Relaxed crystal structures

Nb4Fe5Ni2Si (C2/m), relaxed in r2SCAN:
{"group": "C2/m", "cell": {"a": 8.463, "b": 4.794, "c": 7.877, "beta": 89.07}, "sites": [["Nb", "4i", 0.3334, 0, 0.0619], ["Nb", "4i", 0.3321, 0, 0.4388], ["Si", "2a", 0, 0, 0], ["Fe", "2c", 0, 0, 0.5], ["Fe", "8j", 0.0852, 0.2534, 0.2515], ["Ni", "4i", 0.8322, 0, 0.2486]]}

ZrNbFe3Rh (R3m), relaxed in r2SCAN:
{"group": "R3m", "cell": {"a": 4.933, "c": 12.602}, "sites": [["Zr", "3a", 0, 0, 0.375], ["Nb", "3a", 0, 0, 0.625], ["Rh", "3a", 0, 0, 0.0001], ["Fe", "9b", 0.4996, 0.5004, 0.5003]]}

ZrNbFe3Rh (P-6m2), relaxed in r2SCAN:
{"group": "P-6m2", "cell": {"a": 4.969, "c": 8.279}, "sites": [["Zr", "2h", "1/3", "2/3", 0.1915], ["Nb", "2i", "2/3", "1/3", 0.3139], ["Rh", "2g", 0, 0, 0.2497], ["Fe", "3j", 0.8269, 0.1731, 0], ["Fe", "3k", 0.1722, 0.8278, 0.5]]}

ScNbFe3Ni (R3m), relaxed in r2SCAN:
{"group": "R3m", "cell": {"a": 4.854, "c": 12.145}, "sites": [["Sc", "3a", 0, 0, 0.375], ["Nb", "3a", 0, 0, 0.6242], ["Ni", "3a", 0, 0, 0.0003], ["Fe", "9b", 0.4994, 0.5006, 0.4999]]}

Zr2Fe3Pd (R-3m), relaxed in r2SCAN:
{"group": "R-3m", "cell": {"a": 5.002, "c": 12.886}, "sites": [["Zr", "6c", 0, 0, 0.3785], ["Pd", "3a", 0, 0, 0], ["Fe", "9d", 0.5, 0, 0.5]]}

Zr2Fe3Ni (P63/mmc), relaxed in r2SCAN:
{"group": "P6_3/mmc", "cell": {"a": 4.948, "c": 8.241}, "sites": [["Zr", "4f", "1/3", "2/3", 0.0628], ["Ni", "2a", 0, 0, 0], ["Fe", "6h", 0.831, 0.662, 0.25]]}

Zr2Fe3Ni (Pmma), relaxed in r2SCAN:
{"group": "Pmma", "cell": {"a": 5.025, "b": 4.96, "c": 7.077}, "sites": [["Zr", "2e", 0.25, 0, 0.6247], ["Zr", "2f", 0.25, 0.5, 0.8766], ["Ni", "2a", 0, 0, 0], ["Fe", "2d", 0, 0.5, 0.5], ["Fe", "4k", 0.25, 0.2512, 0.2504]]}

Zr2Fe3Ni (P-43m), relaxed in r2SCAN:
{"group": "P-43m", "cell": {"a": 7.057}, "sites": [["Zr", "1b", 0.5, 0.5, 0.5], ["Zr", "3d", 0.5, 0, 0], ["Zr", "4e", 0.7549, 0.7549, 0.7549], ["Ni", "4e", 0.1276, 0.1276, 0.1276], ["Fe", "12i", 0.6235, 0.6235, 0.1258]]}

Zr2Fe3Ni (P1), relaxed in r2SCAN:
{"group": "P1", "cell": {"a": 5.012, "b": 7.065, "c": 9.937, "alpha": 90.41, "beta": 90.1, "gamma": 90.24}, "sites": [["Zr", "1a", 0, 0, 0], ["Zr", "1a", 0.0001, 0.2526, 0.2505], ["Zr", "1a", 0.0009, 0.0069, 0.5009], ["Zr", "1a", 0.4934, 0.4938, 0.7437], ["Zr", "1a", 0.4992, 0.7477, 0.999], ["Zr", "1a", 0.5011, 0.5027, 0.2521], ["Zr", "1a", 0.504, 0.7567, 0.5026], ["Zr", "1a", 0.9914, 0.2487, 0.7482], ["Fe", "1a", 0.0003, 0.6262, 0.1262], ["Fe", "1a", 0.0016, 0.6298, 0.3784], ["Fe", "1a", 0.0059, 0.6299, 0.6264], ["Fe", "1a", 0.2492, 0.3754, 0.9994], ["Fe", "1a", 0.2494, 0.8746, 0.7503], ["Fe", "1a", 0.2505, 0.8776, 0.2523], ["Fe", "1a", 0.496, 0.1239, 0.8748], ["Fe", "1a", 0.4995, 0.1265, 0.1259], ["Fe", "1a", 0.5004, 0.1295, 0.3776], ["Fe", "1a", 0.7492, 0.375, 0.9984], ["Fe", "1a", 0.7505, 0.8782, 0.2522], ["Fe", "1a", 0.9982, 0.6225, 0.8729], ["Ni", "1a", 0.2507, 0.3782, 0.499], ["Ni", "1a", 0.4949, 0.1248, 0.6255], ["Ni", "1a", 0.7483, 0.8769, 0.7512], ["Ni", "1a", 0.7503, 0.3806, 0.4992]]}
